Relaxed structures from a DFT study of Mo(CH3NCH2)(N(CH3)2)3 adsorbed on Si-terminated tetragonal MoSi2(112)

They can include metastable forms and reference structures, such as a clean host or a free molecule. Learned potentials proposed many of the starting structures, and made any amorphous part.

A slab (C8H23Mo33N4Si80, net moment 0.8 μB), relaxed in rev-vdW-DF2 with the first 64 atoms held:
148
Lattice="12.8556 0 0 -0.0108 12.8556 0 0 0 27.5" pbc="T T F"
Si 0.033 0.033 6
Si 6.461 0.033 6
Si 3.244 3.247 6
Si 9.672 3.247 6
Si 0.028 6.461 6
Si 6.456 6.461 6
Si 3.239 9.675 6
Si 9.667 9.675 6
Si 4.03 0.817 6.673
Si 10.458 0.817 6.673
Si 0.814 4.031 6.673
Si 7.242 4.031 6.673
Si 4.025 7.245 6.673
Si 10.453 7.245 6.673
Si 0.808 10.459 6.673
Si 7.236 10.459 6.673
Mo 1.63 1.631 7.321
Mo 8.058 1.631 7.321
Mo 4.841 4.845 7.321
Mo 11.269 4.845 7.321
Mo 1.624 8.059 7.321
Mo 8.052 8.059 7.321
Mo 4.836 11.273 7.321
Mo 11.263 11.273 7.321
Si 5.657 2.445 7.968
Si 12.085 2.445 7.968
Si 2.44 5.659 7.968
Si 8.868 5.659 7.968
Si 5.652 8.873 7.968
Si 12.079 8.873 7.968
Si 2.435 12.087 7.968
Si 8.863 12.087 7.968
Si 0.015 0.015 8.641
Si 6.443 0.015 8.641
Si 3.226 3.229 8.641
Si 9.654 3.229 8.641
Si 0.01 6.443 8.641
Si 6.438 6.443 8.641
Si 3.221 9.657 8.641
Si 9.649 9.657 8.641
Mo 4.042 0.829 9.289
Mo 10.47 0.829 9.289
Mo 0.826 4.043 9.289
Mo 7.253 4.043 9.289
Mo 4.037 7.257 9.289
Mo 10.465 7.257 9.289
Mo 0.82 10.471 9.289
Mo 7.248 10.471 9.289
Si 1.642 1.643 9.937
Si 8.069 1.643 9.937
Si 4.853 4.857 9.937
Si 11.281 4.857 9.937
Si 1.636 8.071 9.937
Si 8.064 8.071 9.937
Si 4.847 11.285 9.937
Si 11.275 11.285 9.937
Si 5.639 2.427 10.609
Si 12.066 2.427 10.609
Si 2.422 5.641 10.609
Si 8.85 5.641 10.609
Si 5.633 8.855 10.609
Si 12.061 8.855 10.609
Si 2.417 12.069 10.609
Si 8.845 12.069 10.609
Mo 6.453 6.446 11.249
Mo 0.017 0.021 11.262
Mo 6.469 0.018 11.266
Mo 3.23 3.236 11.259
Mo 9.665 3.235 11.257
Mo 0.02 6.446 11.256
Mo 3.235 9.667 11.25
Mo 9.65 9.675 11.303
Si 4.011 0.86 11.833
Si 4.015 7.225 11.844
Si 10.447 0.822 11.859
Si 0.806 4.031 11.852
Si 7.244 4.028 11.854
Si 10.455 7.242 11.864
Si 0.807 10.458 11.85
Si 7.229 10.492 11.854
Si 4.866 11.188 12.625
Si 1.665 1.62 12.738
Si 8.053 1.61 12.694
Si 4.855 4.836 12.722
Si 11.288 4.83 12.742
Si 1.648 8.048 12.719
Si 8.058 8.038 12.707
Si 11.277 11.265 12.7
Mo 5.609 8.805 13.139
Mo 5.634 2.421 13.165
Mo 12.049 2.408 13.16
Mo 2.402 5.614 13.175
Mo 8.833 5.63 13.172
Mo 12.047 8.828 13.161
Mo 2.402 12.022 13.166
Mo 8.817 12.043 13.3
Si 9.68 3.18 13.831
Si 6.472 6.414 13.839
Si 3.295 9.626 13.846
Si 0.087 12.854 13.825
Si 3.319 3.193 13.882
Si 0.08 6.411 13.853
Si 9.735 9.64 13.905
Si 4.409 0.307 14.147
Si 0.959 3.733 14.32
Si 7.298 3.909 14.338
Si 10.608 6.974 14.348
Si 4.084 7.076 14.322
Si 0.947 10.206 14.32
Si 6.776 0.331 14.436
Si 10.672 0.543 14.428
Si 7.335 10.104 14.373
H 11.556 10.126 16.109
Mo 8.886 11.718 16.054
N 7.314 10.126 16.23
N 10.58 0.529 16.265
C 6.858 0.849 16.328
H 5.595 11.387 16.304
H 7.1 1.935 16.351
H 6.942 8.037 16.401
H 8.671 8.485 16.415
H 9.219 2.164 16.452
H 12.241 12.078 16.477
H 10.938 2.587 16.661
H 5.285 9.675 16.677
H 5.83 0.77 16.752
C 7.673 8.785 16.758
C 6.003 10.502 16.807
C 11.834 0.125 16.934
H 12.585 0.932 16.85
C 10.172 1.818 16.867
N 7.805 0.096 17.119
H 10.926 8.806 17.109
C 11.137 9.897 17.096
N 9.934 10.659 17.357
H 7.643 8.798 17.857
H 11.91 10.091 17.866
H 6.121 10.713 17.883
H 10.075 1.702 17.956
H 11.626 12.786 18.001
C 7.831 0.485 18.516
H 7.809 1.585 18.621
C 9.482 10.439 18.724
H 8.449 10.779 18.867
H 6.935 0.092 19.038
H 8.724 0.104 19.027
H 9.536 9.368 18.994
H 10.13 10.985 19.439

A slab (C8H23Mo33N4Si80), relaxed in rev-vdW-DF2 with the first 64 atoms held:
148
Lattice="12.8556 0 0 -0.0108 12.8556 0 0 0 27.5" pbc="T T F"
Si 0.033 0.033 6
Si 6.461 0.033 6
Si 3.244 3.247 6
Si 9.672 3.247 6
Si 0.028 6.461 6
Si 6.456 6.461 6
Si 3.239 9.675 6
Si 9.667 9.675 6
Si 4.03 0.817 6.673
Si 10.458 0.817 6.673
Si 0.814 4.031 6.673
Si 7.242 4.031 6.673
Si 4.025 7.245 6.673
Si 10.453 7.245 6.673
Si 0.808 10.459 6.673
Si 7.236 10.459 6.673
Mo 1.63 1.631 7.321
Mo 8.058 1.631 7.321
Mo 4.841 4.845 7.321
Mo 11.269 4.845 7.321
Mo 1.624 8.059 7.321
Mo 8.052 8.059 7.321
Mo 4.836 11.273 7.321
Mo 11.263 11.273 7.321
Si 5.657 2.445 7.968
Si 12.085 2.445 7.968
Si 2.44 5.659 7.968
Si 8.868 5.659 7.968
Si 5.652 8.873 7.968
Si 12.079 8.873 7.968
Si 2.435 12.087 7.968
Si 8.863 12.087 7.968
Si 0.015 0.015 8.641
Si 6.443 0.015 8.641
Si 3.226 3.229 8.641
Si 9.654 3.229 8.641
Si 0.01 6.443 8.641
Si 6.438 6.443 8.641
Si 3.221 9.657 8.641
Si 9.649 9.657 8.641
Mo 4.042 0.829 9.289
Mo 10.47 0.829 9.289
Mo 0.826 4.043 9.289
Mo 7.253 4.043 9.289
Mo 4.037 7.257 9.289
Mo 10.465 7.257 9.289
Mo 0.82 10.471 9.289
Mo 7.248 10.471 9.289
Si 1.642 1.643 9.937
Si 8.069 1.643 9.937
Si 4.853 4.857 9.937
Si 11.281 4.857 9.937
Si 1.636 8.071 9.937
Si 8.064 8.071 9.937
Si 4.847 11.285 9.937
Si 11.275 11.285 9.937
Si 5.639 2.427 10.609
Si 12.066 2.427 10.609
Si 2.422 5.641 10.609
Si 8.85 5.641 10.609
Si 5.633 8.855 10.609
Si 12.061 8.855 10.609
Si 2.417 12.069 10.609
Si 8.845 12.069 10.609
Mo 9.665 3.239 11.249
Mo 0.022 0.025 11.264
Mo 6.443 0.009 11.316
Mo 3.227 3.239 11.261
Mo 0.019 6.453 11.251
Mo 6.45 6.453 11.256
Mo 3.23 9.662 11.258
Mo 9.658 9.667 11.256
Si 4.026 0.817 11.847
Si 10.432 0.839 11.843
Si 0.805 4.023 11.848
Si 7.255 4.021 11.848
Si 4.059 7.234 11.825
Si 10.45 7.232 11.844
Si 0.798 10.493 11.826
Si 7.235 10.455 11.884
Si 1.593 8.012 12.599
Si 4.8 11.234 12.62
Si 1.635 1.64 12.73
Si 8.05 8.063 12.736
Si 11.285 11.262 12.723
Si 8.085 1.665 12.775
Si 11.263 4.845 12.76
Si 4.84 4.867 12.755
Mo 5.61 2.419 13.145
Mo 12.059 2.404 13.169
Mo 2.392 5.626 13.178
Mo 8.826 5.625 13.168
Mo 5.618 8.845 13.173
Mo 12.05 8.825 13.17
Mo 8.813 12.043 13.184
Mo 2.426 12.054 13.159
Si 12.845 6.447 13.848
Si 9.667 9.68 13.826
Si 6.465 0.12 13.893
Si 3.23 3.244 13.85
Si 9.662 3.222 13.863
Si 6.416 6.496 13.866
Si 0.115 12.847 13.882
Si 3.737 7.452 14.203
Si 1.066 10.111 14.191
Si 10.636 0.521 14.277
Si 0.723 4.014 14.329
Si 7.052 4.106 14.316
Si 10.324 7.264 14.323
Si 3.933 0.845 14.412
Si 3.496 9.931 14.388
Si 7.22 10.364 14.504
H 8.461 0.895 15.93
Mo 5.937 11.898 16.145
N 4.207 0.749 16.232
H 5.614 2.343 16.346
C 3.571 9.97 16.332
N 7.504 10.226 16.333
H 9.19 11.514 16.385
H 2.485 12.361 16.441
H 6.153 8.598 16.501
H 3.922 2.818 16.646
H 7.879 8.166 16.642
H 3.623 8.896 16.627
H 2.586 10.328 16.707
C 4.676 2.026 16.816
H 9.536 9.813 16.785
C 2.973 0.352 16.947
C 7.118 8.923 16.907
C 8.799 10.629 16.902
C 8.169 1.021 16.978
H 2.252 1.19 16.954
N 4.657 10.666 16.974
H 7.954 2.095 17.148
N 6.986 0.236 17.287
H 9.025 0.745 17.627
H 4.815 1.917 17.901
H 3.207 0.084 17.99
H 7.058 8.986 18.006
H 8.691 10.849 17.979
C 4.726 10.394 18.403
H 4.597 9.313 18.593
C 6.651 0.345 18.699
H 5.694 10.697 18.826
H 5.624 0.012 18.899
H 6.741 1.393 19.037
H 3.923 10.925 18.951
H 7.332 12.595 19.318

A slab (C8H23Mo33N4Si80), relaxed in rev-vdW-DF2 with the first 64 atoms held:
148
Lattice="12.8556 0 0 -0.0108 12.8556 0 0 0 27.5" pbc="T T F"
Si 0.033 0.033 6
Si 6.461 0.033 6
Si 3.244 3.247 6
Si 9.672 3.247 6
Si 0.028 6.461 6
Si 6.456 6.461 6
Si 3.239 9.675 6
Si 9.667 9.675 6
Si 4.03 0.817 6.673
Si 10.458 0.817 6.673
Si 0.814 4.031 6.673
Si 7.242 4.031 6.673
Si 4.025 7.245 6.673
Si 10.453 7.245 6.673
Si 0.808 10.459 6.673
Si 7.236 10.459 6.673
Mo 1.63 1.631 7.321
Mo 8.058 1.631 7.321
Mo 4.841 4.845 7.321
Mo 11.269 4.845 7.321
Mo 1.624 8.059 7.321
Mo 8.052 8.059 7.321
Mo 4.836 11.273 7.321
Mo 11.263 11.273 7.321
Si 5.657 2.445 7.968
Si 12.085 2.445 7.968
Si 2.44 5.659 7.968
Si 8.868 5.659 7.968
Si 5.652 8.873 7.968
Si 12.079 8.873 7.968
Si 2.435 12.087 7.968
Si 8.863 12.087 7.968
Si 0.015 0.015 8.641
Si 6.443 0.015 8.641
Si 3.226 3.229 8.641
Si 9.654 3.229 8.641
Si 0.01 6.443 8.641
Si 6.438 6.443 8.641
Si 3.221 9.657 8.641
Si 9.649 9.657 8.641
Mo 4.042 0.829 9.289
Mo 10.47 0.829 9.289
Mo 0.826 4.043 9.289
Mo 7.253 4.043 9.289
Mo 4.037 7.257 9.289
Mo 10.465 7.257 9.289
Mo 0.82 10.471 9.289
Mo 7.248 10.471 9.289
Si 1.642 1.643 9.937
Si 8.069 1.643 9.937
Si 4.853 4.857 9.937
Si 11.281 4.857 9.937
Si 1.636 8.071 9.937
Si 8.064 8.071 9.937
Si 4.847 11.285 9.937
Si 11.275 11.285 9.937
Si 5.639 2.427 10.609
Si 12.066 2.427 10.609
Si 2.422 5.641 10.609
Si 8.85 5.641 10.609
Si 5.633 8.855 10.609
Si 12.061 8.855 10.609
Si 2.417 12.069 10.609
Si 8.845 12.069 10.609
Mo 0.028 0.025 11.253
Mo 6.455 0.023 11.259
Mo 3.242 3.238 11.271
Mo 9.661 3.236 11.257
Mo 0.015 6.45 11.261
Mo 6.45 6.452 11.252
Mo 3.233 9.662 11.252
Mo 9.658 9.662 11.26
Si 10.449 0.816 11.844
Si 0.801 4.065 11.818
Si 4.033 7.232 11.849
Si 0.805 10.449 11.848
Si 4.032 0.839 11.85
Si 7.224 4.035 11.855
Si 10.44 7.244 11.856
Si 7.232 10.458 11.851
Si 1.665 1.565 12.644
Si 8.071 1.628 12.729
Si 4.844 4.832 12.722
Si 11.302 4.838 12.73
Si 1.64 8.059 12.723
Si 4.842 11.262 12.719
Si 11.283 11.262 12.719
Si 8.065 8.043 12.75
Mo 5.622 2.399 13.218
Mo 12.047 2.38 13.168
Mo 2.411 5.63 13.172
Mo 8.828 5.611 13.174
Mo 5.608 8.842 13.173
Mo 12.042 8.83 13.178
Mo 2.402 12.039 13.164
Mo 8.822 12.05 13.175
Si 9.734 3.23 13.812
Si 6.457 6.413 13.827
Si 0.076 12.848 13.847
Si 6.475 12.849 13.827
Si 0.095 6.415 13.879
Si 9.706 9.624 13.857
Si 3.247 9.662 13.851
Si 3.484 3.369 14.243
Si 1.115 3.579 14.156
Si 10.587 0.564 14.311
Si 10.594 6.949 14.322
Si 3.982 7.207 14.33
Si 7.354 10.232 14.329
Si 0.842 10.323 14.326
Si 4.162 0.591 14.38
Si 7.419 3.676 14.431
H 5.208 5.146 15.617
N 3.74 3.682 16.122
N 4.242 0.691 16.267
H 2.205 1.296 16.282
H 8.094 1.468 16.276
N 7.476 3.512 16.314
H 9.423 2.632 16.431
C 4.844 4.518 16.441
H 4.613 11.446 16.384
Mo 5.505 2.54 16.476
H 6.058 12.467 16.559
C 8.383 2.428 16.747
H 1.752 3.185 16.709
H 7.181 5.577 16.72
C 4.989 12.394 16.814
H 2.47 12.481 16.8
C 2.884 0.652 16.854
H 2.208 4.895 16.915
H 8.861 5.016 16.889
C 2.569 3.857 17.005
C 7.806 4.743 17.061
H 4.725 5.092 17.372
H 8.366 2.339 17.842
H 2.919 0.98 17.906
H 4.873 12.359 17.907
H 2.83 3.646 18.051
H 7.638 4.575 18.138
H 6.832 0.712 18.419
N 5.61 2.461 18.445
H 4.589 4.23 19.038
C 6.362 1.404 19.128
C 5.09 3.36 19.472
H 5.695 0.816 19.788
H 7.156 1.832 19.771
H 4.367 2.83 20.122
H 5.905 3.724 20.127
